Relaxed structures: amorphous Si66Mg26La8 oxide

A learned potential made each cell by melting and quenching, and DFT then relaxed it at 0 K.

A cell of the glass, with its volume free (La2Mg10O63Si25), relaxed in r2SCAN+rVV10:
100
Lattice="11.0199 0 0 0 11.0199 0 0 0 11.0199" pbc="T T T"
O 9.35 4.626 0.216
Si 0.814 1.451 0.275
O 10.383 2.174 0.302
Mg 10.114 6.65 0.301
O 2.702 8.358 0.35
Si 10.53 10.041 0.463
Si 7.819 9.201 0.61
O 8.398 7.683 0.825
O 10.923 8.536 0.787
O 1.741 2.566 1.038
O 0.584 0.075 1.102
O 9.02 10.223 1.096
O 3.903 1.115 1.262
O 3.794 3.84 1.614
O 6.535 9.223 1.582
Mg 5.147 10.648 1.664
Si 3.126 2.334 1.896
O 3.903 6.561 1.862
Si 3.145 8.073 1.88
O 1.652 5.219 2.13
Mg 8.949 4.426 2.2
O 10.249 6.329 2.3
Mg 7.039 7.403 2.337
Si 3.25 5.157 2.39
Mg 9.895 8.287 2.487
O 4.022 9.191 2.626
O 7.277 5.498 2.723
O 1.809 7.871 2.807
O 6.215 0.834 3.023
Si 0.34 5.473 3.102
O 8.425 2.629 3.158
O 10.652 4.07 3.341
O 2.654 2.053 3.393
Si 6.981 2.106 3.656
O 8.163 8.194 3.687
O 6.107 3.472 3.939
O 3.506 4.878 3.935
O 10.217 9.665 4.003
Si 6.792 4.942 4.156
Si 1.749 7.599 4.42
Mg 9.979 2.722 4.484
O 0.791 6.291 4.487
Mg 3.704 9.274 4.706
O 3.973 0.164 4.812
Si 8.938 9.055 4.773
Mg 5.939 10.854 4.79
Si 2.936 1.4 4.858
O 5.691 5.94 4.862
O 3.332 7.232 4.88
O 8.117 4.915 5.11
Si 4.095 5.809 5.107
O 7.148 1.505 5.23
O 1.697 8.998 5.176
Mg 0.391 10.453 5.428
O 1.519 1.074 5.569
O 9.822 1.086 5.625
O 3.649 2.608 5.643
O 5.484 9.048 5.588
O 7.992 10.205 5.552
O 9.603 8.131 5.936
Si 8.327 0.723 6.052
O 10.124 3.646 6.29
Si 8.845 4.587 6.533
O 3.612 5.138 6.474
Si 3.586 3.567 6.899
Si 5.899 8.478 7.032
Si 8.979 7.552 7.302
O 7.415 7.946 7.279
O 7.718 3.75 7.364
O 9.151 5.946 7.367
O 0.092 10.424 7.408
O 4.978 7.191 7.519
O 7.933 1.071 7.6
O 5 3.291 7.637
La 0.403 1.952 7.663
O 2.318 3.355 7.859
O 5.626 9.669 8.121
Si 7.801 2.508 8.382
O 9.838 8.221 8.507
Si 10.949 9.437 8.652
Si 4.712 6.724 9.058
O 1.335 8.719 9.11
O 9.179 2.589 9.193
Si 5.259 3.538 9.207
O 5.16 5.185 9.437
O 3.101 6.713 9.373
O 6.65 2.752 9.495
O 0.228 3.816 9.47
Si 5.773 9.441 9.732
O 1.618 1.238 9.897
O 10.432 10.362 9.893
O 4.099 2.838 10.047
O 5.407 7.838 10.005
O 7.351 9.589 10.123
La 2.243 4.384 10.15
Si 1.903 7.62 10.151
Mg 3.621 0.944 10.342
Si 9.967 3.427 10.367
O 0.908 6.412 10.512
O 4.851 10.467 10.533

A cell of the glass, with its volume free (La4Mg9O63Si24), relaxed in r2SCAN+rVV10:
100
Lattice="11.1298 0 0 0 11.1298 0 0 0 11.1298" pbc="T T T"
O 9.474 0.163 0.111
O 0.337 1.777 0.438
Si 1.597 8.591 0.465
O 8.833 3.946 0.721
O 4.631 4.223 0.716
O 1.1 10.092 0.667
Mg 4.782 7.305 1.004
O 0.807 7.26 1.128
O 3.098 8.448 1.191
O 0.323 4.742 1.296
O 9.359 8.8 1.283
Si 9.113 10.425 1.423
O 2.534 2.781 1.451
Mg 1.749 0.799 1.576
Mg 10.474 3.094 1.62
O 7.5 10.687 1.612
O 8.526 6.376 1.713
O 5.293 9.283 1.693
Si 3.501 3.976 1.894
Si 8.368 4.763 2.036
O 2.71 5.432 1.974
Si 1.164 5.895 2.041
Si 3.754 9.484 2.319
O 3.218 10.966 2.417
O 6.912 4.332 2.489
Si 8.788 7.811 2.465
O 5.215 6.416 2.616
Si 6.584 9.775 2.579
O 9.767 10.802 2.839
O 7.384 8.421 2.944
O 4.434 3.883 3.224
O 9.512 4.529 3.179
Si 5.645 4.999 3.278
O 0.922 0.79 3.391
O 9.818 2.132 3.444
O 0.754 6.273 3.549
O 9.71 7.636 3.741
O 3.689 8.862 3.787
Si 10.517 0.669 3.89
O 6.072 10.477 3.934
O 0.855 8.881 4.333
Si 9.794 3.489 4.419
Mg 4.669 7.226 4.423
Si 0.086 7.49 4.391
O 6.091 5.416 4.751
La 2.21 10.54 4.773
O 0.232 3.556 4.902
O 3.203 6.273 5.141
O 10.454 0.35 5.449
Si 5.921 9.801 5.435
O 5.908 8.235 5.499
O 8.743 3.702 5.553
O 10.946 7.006 5.924
O 4.522 10.432 6.163
O 7.131 10.484 6.295
Si 0.9 3.347 6.355
O 1.702 1.911 6.545
La 7.459 5.347 6.491
Si 3.124 5.622 6.551
O 1.903 4.527 6.763
O 4.534 4.796 6.915
Si 10.517 7.707 7.338
O 10.812 3.219 7.407
O 8.855 7.606 7.355
Mg 10.146 11.102 7.356
O 6.55 3.238 7.518
O 11.053 9.242 7.477
O 4.043 2.276 7.576
Si 4.995 3.545 7.789
O 3.021 6.632 7.812
Si 4.352 10.495 7.824
Si 7.159 10.771 7.886
O 2.825 0.051 7.973
Si 2.568 1.71 7.954
O 6.498 6.898 8.088
O 8.337 0.676 8.22
O 5.676 0.226 8.353
O 11.009 6.789 8.563
Mg 4.674 7.334 8.594
Si 7.73 7.813 8.575
O 4.199 9.151 8.6
O 7.382 9.392 8.685
O 8.835 4.378 8.802
Si 10.287 3.64 8.854
Mg 1.301 9.742 8.895
Mg 1.685 6.274 9.139
O 0.071 0.12 9.167
O 1.977 2.238 9.293
O 5.09 3.947 9.393
La 7.48 2.608 9.519
O 9.855 2.255 9.677
O 0.197 4.444 9.75
O 8.294 7.36 9.992
O 1.684 8.18 10.032
O 2.695 4.94 10.193
Si 10.642 0.969 10.402
Si 4.273 4.939 10.437
O 4.815 6.466 10.405
La 9.981 6.194 10.698
Mg 1.585 3.399 10.807

A cell of the glass, with its volume free (La2Mg10O63Si25), relaxed in r2SCAN+rVV10:
100
Lattice="10.8265 0 0 0 10.8265 0 0 0 10.8265" pbc="T T T"
O 9.192 3.802 0.147
Si 2.865 0.438 0.271
O 4.498 0.261 0.359
Si 10.777 3.733 0.42
Mg 7.905 2.256 0.54
O 8.97 7.201 0.596
O 5.016 6.263 0.651
Si 4.755 7.848 0.836
O 7.071 0.443 0.932
O 3.868 3.967 1.044
Si 10.333 1.118 1.196
O 0.539 2.397 1.179
O 0.491 5.029 1.246
O 5.95 8.915 1.174
Si 5.696 10.581 1.35
O 2.325 0.44 1.758
O 10.537 10.531 1.856
O 9.177 1.88 2.077
Si 8.584 7.086 2.153
O 3.795 8.02 2.17
O 7.401 5.956 2.368
O 1.313 7.226 2.626
Si 3.923 4.16 2.659
Si 0.433 5.8 2.66
O 8.387 8.623 2.689
Mg 1.2 9.945 2.809
O 5.23 0.01 2.883
O 3.139 5.533 2.974
O 9.773 6.394 3.029
Mg 3.542 0.998 3.116
O 7.509 3.126 3.119
O 5.413 4.466 3.176
Si 2.859 7.099 3.162
Si 6.986 4.653 3.286
O 3.268 2.899 3.396
Si 8.644 1.968 3.598
O 8.213 0.391 3.845
O 0.691 4.824 3.9
Si 8.673 9.645 3.991
O 2.657 10.322 4.084
O 10.286 9.554 4.438
Mg 1.761 3.324 4.647
O 3.096 7.636 4.638
La 5.207 9.067 4.557
O 9.543 2.537 4.77
O 7.498 5.074 4.799
O 5.462 6.73 5.144
O 7.671 9.041 5.09
O 1.472 1.456 5.4
Si 2.277 0.071 5.555
La 9.931 5.399 5.645
O 2.824 4.602 5.87
Si 6.552 5.858 5.888
Mg 3.645 6.361 6.013
O 10.728 7.464 6.012
Si 10.751 9.062 6.007
O 3.84 0.254 6.117
O 1.397 9.746 6.289
Mg 10.484 1.873 6.422
O 0.499 3.715 6.493
O 7.649 6.774 6.73
O 5.778 9.465 6.795
O 5.977 4.742 6.934
O 9.73 9.773 7.037
Si 1.892 4.282 7.134
Mg 7.791 9.204 7.108
Si 4.899 10.706 7.331
O 5.91 1.114 7.632
O 8.765 1.768 7.601
O 4.298 6.492 7.822
O 1.493 5.653 7.903
O 9.003 4.939 7.97
O 2.519 3.154 8.093
Si 8.067 6.197 8.249
O 0.594 1.297 8.253
Si 5.347 5.421 8.322
Si 7.388 1.257 8.381
O 3.896 10.199 8.484
O 2.173 8.027 8.648
Mg 10.024 10.808 8.746
O 8.796 7.502 8.831
O 7.78 10.53 8.818
Mg 9.045 3.293 9.01
Si 1.525 2.319 9.07
O 6.702 5.996 9.066
Si 1.704 6.571 9.206
Si 3.106 9.118 9.366
O 7.29 2.378 9.538
O 4.741 4.447 9.47
O 0.546 3.515 9.714
O 0.28 6.817 9.938
Si 9.797 7.734 10.107
O 9.964 9.303 10.129
O 2.509 1.713 10.188
O 2.664 5.866 10.319
O 4.163 8.319 10.27
O 2.175 9.979 10.364
O 9.58 1.025 10.572
Mg 8.354 10.238 10.742
Si 4.05 5.129 10.755

A cell of the glass, with its volume free (La4Mg9O63Si24), relaxed in r2SCAN+rVV10:
100
Lattice="11.0866 0 0 0 11.0866 0 0 0 11.0866" pbc="T T T"
O 6.141 8.501 0.023
La 5.967 4.154 0.164
Mg 4.366 1.079 0.288
O 8.184 10.031 0.318
O 1.391 10.093 0.35
Si 2.451 3.413 0.51
O 10.504 7.644 0.63
O 3.755 4.345 0.726
O 8.223 4.991 0.785
Mg 3.477 6.238 0.764
O 3.593 8.146 0.789
O 5.998 1.937 0.874
Si 4.997 8.96 1.042
O 11.071 1.289 1.06
O 2.83 1.971 1.126
Si 9.855 2.324 1.149
O 4.414 10.452 1.172
O 1.26 4.135 1.362
O 5.406 6.133 1.468
Si 0.625 10.957 1.475
O 8.525 1.514 1.604
Mg 2.567 9.433 1.9
Si 10.803 8.373 2.015
O 10.421 9.998 2.002
Si 6.976 1.971 2.157
Mg 8.333 10.596 2.15
O 10.091 3.408 2.369
O 1.221 8.076 2.49
O 6.965 3.488 2.63
O 5.451 8.54 2.585
O 1.69 11.038 2.705
Si 0.524 3.973 2.789
Mg 8.412 4.767 2.822
Si 5.807 6.937 2.778
O 6.765 0.697 3.113
Mg 2.582 1.625 3.095
O 7.42 6.855 3.099
O 9.848 7.753 3.222
O 0.302 5.315 3.586
O 1.324 2.953 3.763
O 7.844 9.471 3.765
Si 8.362 7.976 3.883
O 4.967 6.441 4.06
Mg 0.736 7.098 4.198
O 3.998 1.647 4.533
O 8.821 5.032 4.679
La 5.761 10.772 4.871
O 2.425 6.176 4.962
O 3.641 8.465 5.123
Si 3.874 6.823 5.188
O 0.879 8.74 5.224
O 8.409 7.578 5.491
La 1.097 4.41 5.827
Si 9.116 6.067 5.816
Si 2.289 9.023 5.901
O 0.018 0.673 6.035
Si 3.822 2.26 6.004
O 10.693 6.41 6.037
O 2.62 10.646 5.981
O 3.901 3.876 6.207
O 7.647 0.311 6.33
Si 1.539 0.569 6.643
O 2.279 2.015 6.598
O 4.533 6.346 6.592
O 5.941 9.283 6.696
Mg 7.957 9.369 6.908
O 4.916 1.531 6.953
O 8.286 2.941 7.088
Mg 0.112 7.999 7.133
O 9.882 9.538 7.183
Si 4.637 4.904 7.289
O 8.511 5.612 7.264
O 2.094 8.4 7.366
Si 10.487 10.997 7.41
Si 8.039 1.367 7.492
O 6.155 4.413 7.474
Si 7.729 4.302 7.773
O 1.528 5.057 7.89
O 0.958 11.029 8.077
O 9.445 0.875 8.169
Si 5.502 9.301 8.278
Si 5.276 1.231 8.558
O 6.89 1.406 8.639
O 4.834 10.756 8.723
O 3.993 4.831 8.765
O 4.517 8.234 8.882
O 7.087 9.377 8.877
O 11.073 7.894 9.123
Si 2.382 4.961 9.232
O 7.888 4.287 9.411
La 2.309 8.596 9.644
O 4.574 2.082 9.687
O 2.013 3.574 10.04
O 10.127 5.629 10.055
O 8.511 7.688 10.071
O 2.359 6.249 10.224
Si 10.078 7.261 10.196
Si 7.559 8.968 10.431
Si 9.056 4.56 10.575
O 9.735 3.099 10.829

A cell of the glass, with its volume free (La2Mg10O61Si24), relaxed in r2SCAN+rVV10:
97
Lattice="10.8003 0 0 0 10.8003 0 0 0 10.8003" pbc="T T T"
O 0.801 1.648 0.338
O 7.513 4.272 0.494
Si 5.877 4.63 0.695
O 2.528 10.159 0.692
O 6.79 1.069 0.763
O 6.744 9.24 0.905
O 10.093 6.273 0.958
Mg 2.834 1.347 1.087
O 2.576 3.471 1.148
O 5.41 3.25 1.38
O 10.105 10.678 1.604
O 5.91 5.879 1.721
Si 0.235 1.186 1.781
O 1.684 5.908 1.94
Mg 2.799 8.59 1.897
Si 6.116 1.915 1.988
Si 0.263 6.69 2.126
O 0.69 8.34 2.173
O 10.185 2.535 2.34
Mg 8.493 3.765 2.279
O 8.92 8.526 2.296
Si 2.298 4.453 2.352
Si 7.385 9.075 2.385
O 4.715 1.197 2.561
Si 10.246 9.401 2.639
O 1.52 0.926 2.67
O 7.27 2.387 3.023
O 3.653 4.846 3.142
Si 6.568 6.338 3.11
O 8.022 5.614 3.206
O 6.562 7.926 3.16
O 7.309 10.416 3.222
O 1.412 3.784 3.599
O 10.54 6.43 3.624
O 3.766 9.877 3.637
Si 10.785 3.05 3.849
O 3.35 7.438 3.823
Si 4.156 0.654 4.015
O 10.336 9.979 4.118
O 9.598 4.112 4.188
Si 3.957 5.949 4.285
O 5.62 5.877 4.341
Si 9.275 5.741 4.35
La 8.362 0.765 4.734
O 10.632 1.77 4.736
Mg 1.172 0.303 4.844
O 2.971 1.435 4.757
Si 3.504 8.767 4.858
O 5.4 0.682 5.088
Mg 2.924 3.404 5.474
O 2.227 9.312 5.638
O 3.565 5.418 5.708
O 8.87 6.434 5.661
O 4.809 8.479 5.718
O 4.799 3.131 6.1
Mg 5.534 4.967 6.327
Si 5.326 1.664 6.412
O 6.93 1.7 6.736
O 1.51 3.665 6.662
O 7.414 4.298 6.7
O 0.591 0.327 6.845
O 9.321 2.284 6.93
O 6.132 6.653 7.147
Si 5.4 8.09 7.213
O 8.878 10.564 7.224
Si 7.853 2.92 7.339
Mg 8.028 6.223 7.356
O 6.52 9.3 7.442
Si 10.063 0.906 7.504
Mg 1.728 9.671 7.508
O 4.563 1.011 7.661
Si 1.515 4.497 8.006
Si 7.978 9.496 8.129
O 0.385 5.623 8.165
O 8.692 8.07 8.236
O 4.207 8.029 8.258
O 2.917 5.036 8.66
O 2.974 10.31 8.95
O 7.681 2.947 8.963
O 10.27 1.239 9.062
O 8.496 5.477 9.146
Si 4.181 0.587 9.168
O 1.283 3.295 9.227
O 1.1 8.855 9.27
Mg 3.881 6.555 9.441
La 10.335 7.067 9.575
O 7.865 10.272 9.577
Si 0.12 2.444 9.908
Si 8.378 4.093 9.892
O 5.312 10.503 9.898
O 3.742 1.794 10.119
Mg 3.296 3.698 10.075
Si 2.431 9.241 10.146
O 4.935 4.991 10.277
O 9.758 3.439 10.469
Si 6.706 10.5 10.682
O 3.038 7.841 10.777

A cell of the glass, with its volume free (La4Mg9O63Si24), relaxed in r2SCAN+rVV10:
100
Lattice="11.0404 0 0 0 11.0404 0 0 0 11.0404" pbc="T T T"
Si 4.893 9.971 0.678
O 10.071 1.374 0.792
O 3.411 10.705 0.858
Si 8.77 2.284 1.023
O 5.051 6.113 1.046
O 10.654 6.801 0.967
Mg 0.767 2.368 1.183
O 7.587 1.419 1.754
O 1.126 0.063 1.942
O 2.773 2.089 1.856
Si 2.748 0.518 2.073
O 9.069 3.545 2.07
O 5.469 9.723 2.158
O 2.744 5.803 2.339
Si 10.071 7.417 2.371
O 10.37 9.051 2.361
Si 4.338 6.01 2.49
O 8.492 7.225 2.458
O 0.854 3.562 2.718
O 1.95 8.679 2.652
Mg 2.853 3.817 2.849
Si 0.736 9.738 2.822
Si 7.487 1.093 3.338
O 4.7 4.612 3.284
O 4.765 7.289 3.411
La 7.085 8.558 3.44
Mg 3.764 9.067 3.427
Mg 1.755 6.905 3.543
O 3.229 10.997 3.518
O 10.881 6.778 3.626
Si 8.815 3.683 3.681
O 5.974 1.522 3.778
O 8.076 10.723 3.815
O 8.603 2.085 4.125
O 7.668 4.626 4.187
Si 0.59 3.445 4.293
O 0.489 10.266 4.359
O 10.142 4.183 4.571
Mg 9.965 0.58 4.766
O 0.485 1.903 4.78
Mg 2.089 0.73 4.934
O 1.783 4.246 5.043
Si 5.218 1.657 5.204
O 3.696 2.165 5.23
O 2.383 7.836 5.178
La 5.742 5.087 5.28
Mg 10.11 6.148 5.29
O 6.922 7.037 5.397
O 9.3 7.97 5.736
O 4.563 9.007 5.869
O 5.444 0.284 5.986
O 6.163 2.692 6.109
Si 7.849 7.875 6.41
Si 3.388 7.989 6.415
O 7.16 9.363 6.355
Mg 2.759 3.392 6.53
La 0.391 9.094 6.51
O 10.078 10.972 6.605
Si 5.676 9.909 6.657
O 2.158 11.024 6.695
O 0.085 6.559 6.931
O 4.275 6.684 6.864
O 8.002 1.226 7.245
O 4.373 4.235 7.334
Si 6.842 2.272 7.552
O 2.536 8.449 7.703
Si 9.389 0.635 7.907
O 7.806 7.205 7.873
O 1.784 2.277 7.953
O 2.247 5.444 8.016
Si 3.848 5.576 8.019
Si 2.123 0.635 8.159
O 7.4 3.632 8.209
Si 0.68 5.817 8.212
O 5.474 9.995 8.248
O 10.247 1.962 8.354
O 0.034 4.353 8.392
O 5.781 1.621 8.584
Si 0.442 2.852 8.884
O 3.523 0.41 9.019
O 1.083 10.888 9.104
Si 5.144 0.269 9.168
O 9.191 10.728 9.152
Si 8.051 6.914 9.442
O 4.304 6.098 9.479
O 0.598 6.821 9.531
O 8.564 5.387 9.665
Si 7.614 4.074 9.764
O 9.208 7.863 9.998
La 2.479 8.979 9.984
O 6.66 7.108 10.231
O 0.899 2.76 10.376
O 6.184 4.534 10.365
Mg 10.563 10.925 10.477
Si 5.519 6.007 10.575
Si 10.676 7.621 10.618
O 8.238 2.904 10.659
O 5.639 11.009 10.676
O 0.299 9.068 10.818
O 4.469 8.651 10.919
